Relaxed point defects in Sr5Ga6O14 (P21/c)

Each is one defect in a periodic cell, named by the atoms that it adds and removes. Nearby atoms may have rearranged, and its site needn't be the most stable one. Unless it was free, the lattice is the bulk crystal's, which may come from another functional.

Zr in place of one Sr atom (Ga24O56Sr19Zr, charge +2), loosely relaxed in r2SCAN:
100
Lattice="8.1558 -8.1909 -0.0025 -8.1558 -8.1909 0.0025 -7.7157 0 -10.8826" pbc="T T T"
Sr -7.707 -16.36 -10.881
Sr -12.513 -10.145 -10.831
Sr -9.072 -11.62 -10.477
Sr -8.982 -3.352 -10.505
O -8.621 -5.894 -9.854
O -8.642 -14.165 -9.798
O -2.985 -11.847 -9.567
O -11.218 -11.814 -9.54
O -3.203 -8.33 -9.494
O -5.084 -14.21 -9.343
O -5.958 -8.989 -9.257
O -11.293 -8.184 -9.332
O -5.115 -6.05 -9.348
O -14.061 -8.841 -9.247
O -8.678 -9.66 -9.131
O -0.505 -9.594 -9.064
O -6.758 -11.812 -8.953
O -6.575 -3.384 -8.927
Ga -4.76 -7.745 -8.602
Ga -12.882 -7.648 -8.531
Ga -7.056 -10.097 -8.254
Ga -10.036 -8.863 -8.18
Ga -2.013 -8.897 -8.227
Ga -7.017 -1.704 -8.227
Ga -5.75 -13.075 -8.05
Ga -5.681 -4.792 -8.08
Ga -0.609 -6.026 -7.991
Ga -8.702 -5.944 -8.04
Ga -2.917 -11.842 -7.761
Ga -2.858 -3.586 -7.742
O -9.257 -7.521 -7.158
O -1.439 -7.473 -7.182
O -1.61 -12.949 -7.06
O -7.076 -5.577 -7.148
O -1.493 -4.658 -7.083
O -7.04 -14.123 -7.045
O -2.554 -10.174 -6.982
O -10.716 -10.088 -6.952
O -4.507 -12.399 -6.884
O -4.412 -4.209 -6.875
O -4.596 -7.769 -6.804
O -4.79 -15.754 -6.665
O 1.134 -9.267 -6.46
O -7.098 -9.987 -6.441
Sr -6.658 -7.469 -5.756
Zr 1.65 -7.408 -5.609
Sr -3.2 -6.188 -5.571
Sr -3.023 -14.382 -5.476
Sr -7.851 -12.26 -5.469
Sr -4.64 -10.169 -5.452
Sr 0.139 -12.47 -5.286
Sr -4.534 -2.077 -5.35
Sr -1.2 -8.976 -5.218
Sr -9.21 -8.982 -5.109
O -0.177 -6.582 -4.522
O -8.822 -6.423 -4.385
O -3.252 -8.587 -4.154
O 2.835 -6.289 -4.131
O -3.172 -0.45 -4.132
O -3.196 -12.279 -4
O -5.295 -6.208 -3.97
O -3.255 -4.035 -3.996
O 2.04 -11.579 -3.866
O -6.071 -11.609 -3.819
O 1.671 -8.757 -3.846
O -0.649 -10.731 -3.699
O -6.639 -8.832 -3.654
O -0.611 -2.646 -3.693
Ga -4.819 -12.801 -3.226
Ga -4.859 -4.574 -3.158
Ga 1.02 -10.346 -2.912
Ga -7.136 -10.432 -2.819
Ga -2.01 -3.442 -2.771
Ga -2.028 -11.568 -2.746
Ga -5.817 -7.466 -2.687
Ga 2.418 -7.455 -2.674
Ga -0.575 -6.384 -2.694
Ga -0.7 -14.512 -2.57
Ga -3.035 -8.669 -2.36
Ga 5.192 -8.714 -2.336
O -1.123 -4.794 -1.853
O -1.14 -12.877 -1.763
O -1.689 -7.551 -1.78
O 1.003 -6.752 -1.755
O -7.208 -6.688 -1.734
O -1.759 -15.705 -1.63
O -2.72 -10.341 -1.536
O 3.609 -8.147 -1.502
O -4.566 -8.043 -1.461
O 3.434 -4.862 -1.46
O -2.587 -2.176 -1.527
O -4.712 -4.537 -1.359
O 0.995 -10.396 -1.101
O 0.991 -2.326 -1.003
Sr 1.327 -12.97 -0.342
Sr 1.364 -4.833 -0.322
Sr -3.317 -6.109 -0.056
Sr 3.398 -10.251 -0.041
Sr 0.008 -8.215 -0.02
Sr 4.814 -6.215 -0.004

Zr in place of one Sr atom (Ga24O56Sr19Zr), loosely relaxed in r2SCAN:
100
Lattice="8.1558 -8.1909 -0.0025 -8.1558 -8.1909 0.0025 -7.7157 0 -10.8826" pbc="T T T"
Sr -4.39 -10.326 -10.881
Sr -11.114 -6.192 -10.837
Sr -9.037 -3.449 -10.532
Sr -9.048 -11.658 -10.43
O -8.724 -5.991 -9.873
O -8.601 -14.183 -9.788
O -3.033 -11.886 -9.541
O -11.24 -11.748 -9.513
O -3.148 -8.323 -9.495
O -5.037 -6.056 -9.442
O -5.986 -8.893 -9.332
O -11.398 -8.258 -9.28
O -5.098 -14.248 -9.247
O -6.579 -3.556 -9.225
O -5.99 -0.741 -9.16
O -0.545 -9.711 -9.135
O -8.704 -9.645 -9.1
O -6.643 -11.738 -8.906
Ga -4.718 -7.723 -8.65
Ga -12.987 -7.714 -8.442
Ga -7.031 -10.02 -8.296
Ga -7.071 -1.997 -8.304
Ga -10.093 -8.893 -8.156
Ga -1.951 -8.894 -8.228
Ga -5.681 -4.826 -8.191
Ga -8.714 -5.961 -8.054
Ga -5.669 -13.003 -7.997
Ga -0.555 -6.024 -7.979
Ga -2.834 -11.79 -7.746
Ga -2.941 -3.592 -7.721
O -7.045 -5.675 -7.261
O -9.382 -7.484 -7.164
O -1.227 -7.548 -7.172
O -9.652 -4.68 -7.071
O -1.601 -4.734 -7.124
O -7.06 -13.855 -7.012
O -2.529 -10.129 -6.974
O -10.705 -10.122 -6.892
O -4.509 -4.202 -6.904
O -4.397 -12.382 -6.837
O -4.553 -7.755 -6.845
O -4.874 -15.672 -6.615
O 1.024 -10.348 -6.525
O -7.098 -9.866 -6.486
Sr -6.627 -7.481 -5.783
Sr -8.087 -11.988 -5.578
Sr -2.957 -14.191 -5.485
Sr -3.093 -6.273 -5.527
Sr -4.809 -1.87 -5.461
Sr -4.529 -10.115 -5.413
Zr 1.824 -6.736 -5.305
Sr -7.712 -4.216 -5.311
Sr -0.769 -9.069 -5.247
Sr -9.323 -8.816 -5.078
O -0.162 -6.195 -4.502
O 1.632 -8.443 -4.44
O -8.84 -6.376 -4.374
O -2.979 -8.556 -4.221
O -5.031 -14.16 -4.1
O -3.262 -0.501 -4.125
O -3.23 -11.967 -3.989
O -5.301 -6.181 -3.975
O -6.18 -11.595 -3.867
O -3.122 -4.229 -3.916
O 2.165 -11.502 -3.679
O -6.536 -8.813 -3.704
O -0.673 -2.458 -3.682
O -0.518 -10.86 -3.591
Ga -4.792 -12.583 -3.152
Ga -4.78 -4.578 -3.099
Ga -7.154 -10.366 -2.856
Ga -1.981 -3.385 -2.759
Ga -2 -11.497 -2.694
Ga -5.837 -7.426 -2.691
Ga -0.561 -6.238 -2.688
Ga -0.779 -14.51 -2.559
Ga 1.017 -10.491 -2.515
Ga 1.961 -8.291 -2.487
Ga -2.968 -8.576 -2.414
Ga 5.066 -8.722 -2.334
O -1.777 -7.311 -1.784
O 1.001 -6.816 -1.83
O -7.277 -6.731 -1.75
O -0.921 -4.62 -1.836
O -1.442 -12.984 -1.709
O 6.371 -7.597 -1.664
O -2.536 -10.169 -1.485
O -4.553 -8.05 -1.522
O 3.536 -8.103 -1.487
O -2.701 -2.205 -1.517
O -4.658 -12.577 -1.356
O -4.726 -4.656 -1.289
O 0.962 -2.216 -1.046
O 0.748 -10.919 -0.741
Sr 1.37 -4.855 -0.46
Sr 1.322 -13.17 -0.189
Sr -0.159 -8.252 -0.07
Sr 4.786 -6.171 -0.139
Sr -4.802 -10.2 -0.013
Sr -0.045 -0.081 -0.009

Zr in place of one Sr atom (Ga24O56Sr19Zr, charge +1, atomic moments summing to 0.6 μB), loosely relaxed in r2SCAN:
100
Lattice="8.1558 -8.1909 -0.0025 -8.1558 -8.1909 0.0025 -7.7157 0 -10.8826" pbc="T T T"
Sr -2.917 -6.228 -10.85
Sr -7.627 -16.349 -10.784
Sr -12.591 -10.244 -10.787
Sr -9.088 -11.644 -10.466
Sr -8.953 -3.329 -10.511
O -8.653 -5.926 -9.88
O -8.658 -14.15 -9.78
O -2.986 -11.877 -9.583
O -11.201 -11.837 -9.521
O -3.206 -8.388 -9.491
O -5.159 -14.269 -9.351
O -5.079 -6.095 -9.361
O -5.984 -8.979 -9.267
O -11.304 -8.162 -9.297
O -6.473 -3.473 -9.219
O -8.701 -9.693 -9.126
O -5.911 -0.762 -9.135
O -6.723 -11.793 -8.999
O -0.464 -9.621 -9.038
Ga -4.751 -7.773 -8.596
Ga -12.922 -7.698 -8.491
Ga -7.065 -10.1 -8.265
Ga -10.043 -8.867 -8.175
Ga -1.976 -8.922 -8.239
Ga -5.678 -4.771 -8.156
Ga -5.759 -13.078 -8.074
Ga -8.703 -5.959 -8.065
Ga -6.999 -1.911 -8.08
Ga -0.628 -6.016 -7.972
Ga -2.916 -11.852 -7.776
Ga -2.862 -3.585 -7.726
O -9.2 -7.549 -7.169
O -1.552 -7.429 -7.212
O -7.07 -5.569 -7.207
O -9.797 -4.806 -7.074
O -1.486 -4.633 -7.058
O -7.063 -14.054 -7.041
O -2.554 -10.189 -6.987
O -4.517 -12.394 -6.907
O -10.732 -10.081 -6.937
O -4.412 -4.249 -6.898
O -4.625 -7.818 -6.793
O -4.772 -15.713 -6.632
O -7.108 -10 -6.451
O 0.97 -8.947 -6.405
Sr -6.69 -7.445 -5.783
Zr 1.637 -7.322 -5.583
Sr -3.241 -6.18 -5.599
Sr -7.86 -12.23 -5.453
Sr -4.655 -10.16 -5.464
Sr -3.041 -14.349 -5.437
Sr 0.145 -12.408 -5.372
Sr -4.588 -2.037 -5.383
Sr -1.24 -8.932 -5.229
Sr -9.229 -8.957 -5.106
O -0.198 -6.551 -4.501
O -8.829 -6.397 -4.385
O -3.296 -8.602 -4.118
O -3.178 -0.439 -4.107
O -3.195 -12.24 -3.97
O -5.294 -6.216 -3.971
O 2.876 -6.236 -4.029
O -3.253 -4.045 -3.999
O -6.117 -3.395 -3.877
O -6.072 -11.586 -3.799
O 1.738 -8.756 -3.822
O -0.636 -10.696 -3.716
O -6.672 -8.809 -3.685
O -0.633 -2.616 -3.703
Ga -4.808 -12.751 -3.161
Ga -4.862 -4.577 -3.169
Ga 1.038 -10.331 -2.932
Ga -7.157 -10.401 -2.828
Ga -2.013 -3.437 -2.776
Ga -1.995 -11.54 -2.741
Ga -5.821 -7.479 -2.694
Ga -0.588 -6.382 -2.679
Ga -0.688 -14.515 -2.565
Ga 2.446 -7.468 -2.649
Ga -3.064 -8.673 -2.327
Ga 5.212 -8.706 -2.312
O -1.066 -4.761 -1.871
O -1.108 -12.863 -1.772
O -1.75 -7.5 -1.767
O 0.984 -6.823 -1.75
O -7.199 -6.69 -1.729
O -1.72 -15.717 -1.601
O -2.666 -10.324 -1.503
O 3.645 -8.113 -1.457
O -2.611 -2.188 -1.529
O -4.613 -8.088 -1.439
O 3.459 -4.733 -1.382
O -4.712 -4.548 -1.369
O 1.014 -10.388 -1.119
O 0.943 -2.285 -1.024
Sr 1.318 -12.946 -0.377
Sr 1.326 -4.879 -0.367
Sr 3.397 -10.254 -0.035
Sr -0.045 -8.255 -0.03
Sr -3.355 -6.119 -0.004

Zr in place of one Sr atom (Ga24O56Sr19Zr, charge +2), relaxed in HSE06:
100
Lattice="8.1558 -8.1909 -0.0025 -8.1558 -8.1909 0.0025 -7.7157 0 -10.8826" pbc="T T T"
Sr -7.711 -16.357 -10.875
Sr -12.51 -10.136 -10.829
Sr -9.077 -11.621 -10.479
Sr -8.985 -3.351 -10.512
O -8.652 -14.162 -9.783
O -8.63 -5.888 -9.839
O -2.973 -11.828 -9.57
O -11.205 -11.799 -9.542
O -3.211 -8.316 -9.482
O -5.098 -14.204 -9.328
O -5.967 -8.969 -9.256
O -11.301 -8.176 -9.31
O -5.124 -6.037 -9.332
O -14.068 -8.83 -9.25
O -8.681 -9.661 -9.138
O -0.504 -9.592 -9.074
O -6.744 -11.803 -8.95
O -6.573 -3.377 -8.902
Ga -4.769 -7.733 -8.603
Ga -12.893 -7.642 -8.535
Ga -7.057 -10.089 -8.266
Ga -10.035 -8.865 -8.186
Ga -2.007 -8.889 -8.239
Ga -7.018 -1.695 -8.235
Ga -5.692 -4.787 -8.065
Ga -5.746 -13.062 -8.045
Ga -0.613 -6.025 -7.985
Ga -8.704 -5.946 -8.032
Ga -2.904 -11.836 -7.771
Ga -2.854 -3.59 -7.751
O -9.263 -7.525 -7.168
O -1.428 -7.478 -7.191
O -1.61 -12.949 -7.062
O -7.081 -5.582 -7.139
O -1.502 -4.667 -7.084
O -7.04 -14.11 -7.034
O -2.549 -10.166 -7.004
O -10.71 -10.095 -6.967
O -4.493 -12.386 -6.906
O -4.407 -4.203 -6.888
O -4.607 -7.753 -6.812
O -4.805 -15.741 -6.673
O -7.099 -9.987 -6.459
O 1.136 -9.253 -6.475
Sr -6.65 -7.469 -5.742
Zr 1.649 -7.411 -5.604
Sr -3.212 -6.194 -5.572
Sr -3.03 -14.381 -5.472
Sr -7.858 -12.259 -5.468
Sr -4.639 -10.168 -5.46
Sr -8.021 -4.305 -5.274
Sr -4.522 -2.077 -5.342
Sr -1.193 -8.982 -5.227
Sr -9.208 -8.981 -5.122
O -0.176 -6.589 -4.508
O -8.825 -6.422 -4.363
O -3.233 -8.606 -4.151
O 2.826 -6.301 -4.12
O -3.15 -0.465 -4.128
O -3.208 -12.292 -3.979
O -3.26 -4.04 -3.98
O -5.288 -6.216 -3.942
O -6.114 -3.397 -3.864
O -6.075 -11.613 -3.823
O 1.668 -8.76 -3.843
O -0.645 -10.747 -3.708
O -0.609 -2.64 -3.695
O -6.631 -8.832 -3.638
Ga -4.834 -12.801 -3.222
Ga -4.86 -4.576 -3.151
Ga 1.02 -10.358 -2.922
Ga -2.027 -11.573 -2.751
Ga -7.132 -10.435 -2.826
Ga -2.003 -3.444 -2.778
Ga -5.819 -7.471 -2.67
Ga 2.409 -7.468 -2.668
Ga -0.571 -6.389 -2.686
Ga -0.702 -14.515 -2.555
Ga -3.025 -8.667 -2.363
Ga 5.201 -8.714 -2.339
O -1.121 -4.795 -1.873
O -1.143 -12.877 -1.769
O -1.688 -7.55 -1.781
O 1.002 -6.763 -1.747
O -7.211 -6.693 -1.723
O -1.756 -15.712 -1.625
O -2.711 -10.34 -1.553
O 3.617 -8.152 -1.521
O -4.554 -8.045 -1.469
O 3.418 -4.871 -1.465
O -2.585 -2.179 -1.544
O -4.723 -4.551 -1.358
O 1.009 -10.394 -1.12
O 1.003 -2.331 -1.017
Sr 1.334 -12.973 -0.337
Sr 1.365 -4.841 -0.324
Sr 3.4 -10.243 -0.044
Sr 0.002 -8.225 -0.026
Sr 4.806 -6.213 -0.012
Sr -3.319 -6.107 -0.045

Zr in place of one Sr atom (Ga24O56Sr19Zr, charge +1, atomic moments summing to 0.6 μB), relaxed in HSE06:
100
Lattice="8.1558 -8.1909 -0.0025 -8.1558 -8.1909 0.0025 -7.7157 0 -10.8826" pbc="T T T"
Sr -2.926 -6.222 -10.861
Sr -7.642 -16.346 -10.786
Sr -12.589 -10.239 -10.789
Sr -9.091 -11.638 -10.473
Sr -8.957 -3.337 -10.519
O -8.666 -5.929 -9.861
O -8.668 -14.15 -9.762
O -2.972 -11.862 -9.58
O -11.189 -11.818 -9.519
O -3.218 -8.374 -9.48
O -5.084 -6.09 -9.353
O -5.163 -14.259 -9.331
O -5.99 -8.973 -9.264
O -11.315 -8.16 -9.277
O -6.468 -3.477 -9.217
O -8.7 -9.685 -9.131
O -0.486 -9.618 -9.06
O -5.912 -0.742 -9.144
O -6.718 -11.79 -8.99
Ga -4.765 -7.767 -8.597
Ga -12.929 -7.687 -8.487
Ga -7.066 -10.098 -8.271
Ga -10.044 -8.868 -8.18
Ga -1.982 -8.913 -8.246
Ga -5.69 -4.774 -8.153
Ga -5.758 -13.067 -8.064
Ga -8.709 -5.963 -8.055
Ga -7.013 -1.888 -8.118
Ga -0.637 -6.014 -7.962
Ga -2.905 -11.845 -7.779
Ga -2.865 -3.587 -7.729
O -9.215 -7.55 -7.173
O -1.542 -7.436 -7.215
O -7.077 -5.576 -7.202
O -9.792 -4.799 -7.073
O -1.502 -4.641 -7.057
O -7.068 -14.038 -7.029
O -2.549 -10.182 -7.002
O -10.731 -10.085 -6.951
O -4.505 -12.381 -6.925
O -4.417 -4.243 -6.914
O -4.64 -7.805 -6.8
O -4.783 -15.696 -6.634
O -7.111 -10.002 -6.463
O 0.98 -8.923 -6.419
Sr -6.685 -7.448 -5.765
Zr 1.634 -7.317 -5.58
Sr -3.253 -6.185 -5.6
Sr -7.875 -12.228 -5.455
Sr -4.649 -10.158 -5.466
Sr -3.043 -14.349 -5.434
Sr -8.004 -4.245 -5.356
Sr -4.561 -2.033 -5.362
Sr -1.22 -8.939 -5.234
Sr -9.229 -8.958 -5.116
O -0.198 -6.549 -4.487
O -8.829 -6.398 -4.364
O -3.267 -8.617 -4.121
O -3.156 -0.456 -4.1
O -3.202 -12.253 -3.955
O 2.872 -6.248 -4.019
O -3.256 -4.049 -3.983
O -5.289 -6.22 -3.944
O -6.109 -3.396 -3.877
O -6.079 -11.591 -3.802
O 1.731 -8.756 -3.816
O -0.626 -10.718 -3.727
O -6.659 -8.81 -3.669
O -0.632 -2.613 -3.701
Ga -4.819 -12.754 -3.167
Ga -4.861 -4.578 -3.16
Ga 1.04 -10.338 -2.94
Ga -1.99 -11.55 -2.75
Ga -7.153 -10.403 -2.833
Ga -2.008 -3.441 -2.78
Ga -5.822 -7.481 -2.677
Ga -0.585 -6.384 -2.673
Ga -0.685 -14.52 -2.552
Ga 2.436 -7.475 -2.646
Ga -3.048 -8.675 -2.334
Ga 5.219 -8.705 -2.312
O -1.078 -4.767 -1.881
O -1.112 -12.868 -1.777
O -1.735 -7.512 -1.77
O 0.987 -6.817 -1.746
O -7.2 -6.696 -1.717
O -1.722 -15.719 -1.602
O -2.659 -10.33 -1.527
O -4.594 -8.09 -1.453
O 3.648 -8.119 -1.477
O -2.607 -2.19 -1.544
O 3.442 -4.75 -1.396
O -4.726 -4.56 -1.366
O 1.025 -10.393 -1.136
O 0.955 -2.284 -1.037
Sr 1.322 -12.953 -0.364
Sr 1.333 -4.878 -0.366
Sr 3.402 -10.25 -0.034
Sr -0.032 -8.256 -0.034
Sr -3.356 -6.118 -0.001

Zr in place of one Sr atom (Ga24O56Sr19Zr), loosely relaxed in HSE06:
100
Lattice="8.1558 -8.1909 -0.0025 -8.1558 -8.1909 0.0025 -7.7157 0 -10.8826" pbc="T T T"
Sr -11.117 -6.194 -10.837
Sr -9.039 -3.445 -10.538
Sr -9.04 -11.654 -10.44
O -8.742 -5.984 -9.853
O -8.6 -14.18 -9.772
O -3.017 -11.868 -9.543
O -11.216 -11.743 -9.513
O -3.149 -8.314 -9.481
O -5.049 -6.058 -9.433
O -5.982 -8.894 -9.326
O -11.402 -8.25 -9.261
O -5.104 -14.246 -9.229
O -6.578 -3.558 -9.217
O -5.996 -0.738 -9.157
O -0.543 -9.707 -9.14
O -8.7 -9.637 -9.108
O -6.633 -11.732 -8.893
Ga -4.721 -7.722 -8.652
Ga -12.995 -7.715 -8.443
Ga -7.033 -10.017 -8.3
Ga -7.072 -1.998 -8.31
Ga -10.092 -8.896 -8.161
Ga -1.945 -8.889 -8.233
Ga -5.69 -4.829 -8.187
Ga -5.67 -12.998 -7.99
Ga -8.726 -5.965 -8.042
Ga -0.561 -6.02 -7.971
Ga -2.831 -11.789 -7.754
Ga -2.931 -3.597 -7.725
O -7.058 -5.668 -7.257
O -1.215 -7.553 -7.178
O -9.385 -7.494 -7.169
O -9.673 -4.692 -7.072
O -1.597 -4.735 -7.113
O -7.061 -13.851 -7.006
O -2.522 -10.129 -6.994
O -4.392 -12.37 -6.856
O -10.701 -10.127 -6.907
O -4.561 -7.742 -6.852
O -4.503 -4.201 -6.93
O -4.899 -15.676 -6.622
O 1.021 -10.346 -6.536
O -7.094 -9.86 -6.497
Sr -6.619 -7.475 -5.779
Sr -8.06 -11.987 -5.576
Sr -2.97 -14.183 -5.482
Sr -3.103 -6.278 -5.523
Sr -4.506 -10.111 -5.417
Sr -4.812 -1.875 -5.445
Zr 1.824 -6.738 -5.312
Sr -7.734 -4.204 -5.321
Sr -0.769 -9.072 -5.243
Sr -9.328 -8.82 -5.081
O -0.142 -6.198 -4.484
O 1.637 -8.431 -4.426
O -8.855 -6.373 -4.36
O -2.965 -8.558 -4.213
O -5.049 -14.133 -4.129
O -3.251 -0.512 -4.121
O -3.236 -11.967 -3.978
O -5.295 -6.191 -3.956
O -6.166 -11.567 -3.863
O -3.133 -4.225 -3.898
O 2.152 -11.522 -3.671
O -6.55 -8.798 -3.696
O -0.667 -2.467 -3.688
O -0.52 -10.861 -3.592
Ga -4.8 -12.577 -3.161
Ga -4.785 -4.586 -3.095
Ga -7.153 -10.357 -2.864
Ga -1.975 -3.387 -2.765
Ga -1.999 -11.502 -2.704
Ga -5.842 -7.428 -2.68
Ga -0.547 -6.236 -2.678
Ga -0.778 -14.515 -2.551
Ga 1.01 -10.509 -2.513
Ga 1.949 -8.286 -2.476
Ga -2.956 -8.573 -2.412
Ga 5.068 -8.725 -2.336
O -1.757 -7.323 -1.787
O 1.003 -6.812 -1.813
O -0.931 -4.623 -1.838
O -1.446 -12.985 -1.723
O 6.363 -7.595 -1.664
O -7.279 -6.733 -1.741
O -2.542 -10.176 -1.508
O -4.545 -8.054 -1.536
O 3.532 -8.123 -1.504
O -2.69 -2.205 -1.531
O -4.68 -12.606 -1.372
O -4.73 -4.671 -1.291
O 0.973 -2.208 -1.061
O 0.757 -10.948 -0.75
Sr 1.372 -4.851 -0.453
Sr 1.335 -13.18 -0.179
Sr -0.149 -8.231 -0.052
Sr 4.774 -6.173 -0.146
Sr 3.335 -10.329 -0.001
Sr -4.791 -10.211 -0.014
Sr -0.045 -0.084 -0.014
